Relaxed point defects in Al2SnTe (I-42d)

Each is one defect in a periodic cell, named by the atoms that it adds and removes. Nearby atoms may have rearranged, and its site needn't be the most stable one. Unless it was free, the lattice is the bulk crystal's, which may come from another functional.

Sn in place of one Al atom (Al47Sn25Te24, charge +1), relaxed in r2SCAN+rVV10:
96
Lattice="-9.3145 -9.3145 -6.2259 9.3145 -9.3145 -6.2259 6.2097 -6.2097 12.4517" pbc="T T T"
Sn 1.345 -17.076 -10.895
Sn -0.132 -15.402 -9.204
Al 1.592 -14.029 -7.733
Sn -3.115 -15.512 -6.209
Sn 3.112 -15.534 -6.208
Te -0.008 -12.408 -6.213
Te 6.198 -12.432 -6.233
Sn -3.096 -9.306 -6.218
Sn 3.098 -9.309 -6.222
Al 4.558 -20.17 -4.673
Al 1.642 -17.072 -4.659
Al -1.644 -13.976 -4.659
Al 4.556 -13.972 -4.652
Al -4.533 -10.883 -4.685
Al 1.655 -10.858 -4.661
Al -1.642 -7.762 -4.665
Al 4.539 -7.759 -4.664
Al 7.825 -10.91 -4.636
Sn 3.103 -18.625 -3.115
Te 0 -15.529 -3.099
Te 6.213 -15.53 -3.109
Sn -3.099 -12.422 -3.108
Sn 3.096 -12.418 -3.108
Sn 9.323 -12.429 -3.106
Te 0.005 -9.314 -3.107
Te 6.202 -9.321 -3.112
Sn -3.101 -6.21 -3.117
Sn 3.094 -6.203 -3.112
Te -6.158 -9.379 -3.047
Al 1.543 -20.068 -1.565
Al 4.648 -17.171 -1.559
Al -4.653 -13.872 -1.56
Al 1.549 -13.87 -1.555
Al 7.754 -13.869 -1.554
Al -1.547 -10.966 -1.559
Al 1.553 -7.659 -1.557
Al -1.549 -4.764 -1.556
Al 4.652 -4.763 -1.563
Al 4.643 -10.977 -1.543
Al 10.856 -11 -1.523
Al 7.715 -7.72 -1.503
Al -4.634 -7.644 -1.538
Sn -0.002 -18.623 -0.001
Sn 6.223 -18.613 -0.009
Te 3.1 -15.522 -0.002
Te 9.306 -15.521 -0.006
Sn -6.193 -12.433 0.014
Sn 0.005 -12.413 -0.002
Sn 6.21 -12.418 0.005
Te -3.098 -9.316 -0.002
Te 3.098 -9.312 -0.001
Te 9.313 -9.327 0.013
Sn 0.009 -6.203 -0.002
Te 3.103 -3.11 0.004
Al 4.721 -20.131 1.518
Al 1.454 -17.076 1.548
Al -1.451 -13.97 1.537
Al -1.449 -7.75 1.547
Al 7.659 -17.063 1.56
Al 4.757 -13.972 1.553
Al 10.954 -13.97 1.554
Al 1.457 -10.869 1.555
Al 7.649 -10.875 1.573
Al 4.749 -7.767 1.562
Al 1.457 -4.667 1.561
Te 3.101 -18.617 3.127
Te 9.317 -18.623 3.112
Sn 0.008 -15.506 3.097
Sn 6.203 -15.519 3.115
Sn 12.407 -15.535 3.1
Te -3.089 -12.41 3.107
Te 3.115 -12.418 3.112
Te 9.313 -12.424 3.122
Sn 0.016 -9.292 3.093
Sn 6.202 -9.311 3.119
Te 3.11 -6.212 3.121
Al -1.506 -17.014 4.619
Al 13.924 -14.008 4.613
Al -1.553 -10.725 4.634
Al 4.661 -16.967 4.673
Al 10.863 -16.964 4.681
Al 1.577 -14.082 4.651
Al 7.753 -14.073 4.672
Al 4.659 -10.765 4.672
Al 1.553 -7.857 4.672
Al 7.756 -7.864 4.67
Te 0.042 -12.357 6.165
Te 6.204 -12.42 6.224
Te 12.407 -12.417 6.228
Sn 3.114 -9.303 6.222
Te 6.208 -6.207 6.217
Al 7.865 -10.87 7.768
Al 1.678 -10.841 7.796
Al 4.568 -7.758 7.776
Te 6.21 -9.326 9.332
Sn 6.082 -6.327 12.311

Sn in place of one Te atom (Al48Sn25Te23, charge -2), relaxed in r2SCAN+rVV10:
96
Lattice="-9.3145 -9.3145 -6.2259 9.3145 -9.3145 -6.2259 6.2097 -6.2097 12.4517" pbc="T T T"
Sn -0.006 -18.616 -12.417
Al 1.439 -17.062 -10.847
Sn -0.06 -15.521 -9.315
Al 1.551 -14.12 -7.771
Al -1.49 -17.067 -7.703
Sn -3.101 -15.522 -6.271
Sn 3.107 -15.529 -6.174
Te -0.008 -12.435 -6.223
Te 6.234 -12.396 -6.221
Sn -3.105 -9.327 -6.235
Sn 3.089 -9.323 -6.223
Al 4.508 -20.19 -4.671
Al 1.56 -17.14 -4.749
Al -1.667 -14.002 -4.665
Al 4.568 -13.956 -4.684
Al -4.562 -10.857 -4.664
Al 1.656 -10.894 -4.671
Al -1.664 -7.767 -4.672
Al 4.557 -7.78 -4.675
Al 7.885 -10.87 -4.619
Sn 3.104 -18.576 -3.133
Te 0.006 -15.516 -3.1
Te 6.216 -15.513 -3.116
Sn -3.11 -12.429 -3.119
Sn 3.108 -12.428 -3.097
Sn 9.373 -12.422 -3.087
Te -6.201 -9.326 -3.121
Te -0.004 -9.33 -3.121
Te 6.199 -9.302 -3.122
Sn -3.114 -6.22 -3.104
Sn 3.107 -6.212 -3.119
Al 1.566 -20.075 -1.598
Al 4.669 -17.184 -1.562
Al 1.528 -13.873 -1.556
Al 7.755 -13.827 -1.555
Al -1.57 -10.974 -1.553
Al 4.682 -10.976 -1.56
Al -4.694 -7.654 -1.553
Al 1.555 -7.674 -1.569
Al -1.56 -4.761 -1.555
Al -4.651 -13.883 -1.544
Al 10.804 -10.879 -1.472
Al 4.641 -4.748 -1.542
Sn 6.224 -18.612 0.002
Te 3.078 -15.543 -0.002
Te 9.313 -15.505 0.005
Sn -0.003 -12.409 0.014
Sn 6.204 -12.413 0.045
Te -3.124 -9.319 -0.003
Te 3.114 -9.31 -0.005
Sn 9.312 -9.315 0.002
Sn -0.002 -6.231 -0.015
Te 3.081 -3.092 0.002
Al 4.774 -20.172 1.544
Al 1.426 -17.092 1.547
Al 4.742 -13.987 1.534
Al 7.75 -10.807 1.478
Al 7.678 -17.072 1.562
Al -1.46 -13.971 1.559
Al 10.979 -13.944 1.561
Al 1.453 -10.852 1.558
Al -1.466 -7.766 1.55
Al 4.8 -7.758 1.554
Al 1.431 -4.676 1.553
Te 3.097 -18.628 3.107
Te 9.309 -18.636 3.132
Sn -0.01 -15.528 3.115
Sn 6.203 -15.524 3.106
Sn 12.416 -15.519 3.115
Te -3.111 -12.42 3.118
Te 3.099 -12.422 3.115
Te 9.302 -12.433 3.125
Sn 6.205 -9.376 3.092
Sn -0.003 -9.305 3.118
Te 3.11 -6.218 3.109
Al 7.752 -7.884 4.626
Al -1.573 -16.956 4.685
Al 4.665 -16.985 4.664
Al 10.868 -16.975 4.674
Al 1.545 -14.074 4.671
Al 7.768 -14.078 4.659
Al 13.97 -14.078 4.684
Al -1.554 -10.767 4.669
Al 4.637 -10.746 4.678
Al 1.546 -7.848 4.677
Te -0.006 -12.422 6.233
Te 6.197 -12.423 6.222
Te 12.413 -12.414 6.224
Sn 3.083 -9.312 6.244
Sn 9.309 -9.329 6.197
Te 6.222 -6.23 6.224
Sn 3.099 -3.113 6.183
Al 1.642 -10.869 7.797
Al 7.866 -10.871 7.77
Al 4.552 -7.759 7.786
Te 6.211 -9.316 9.342
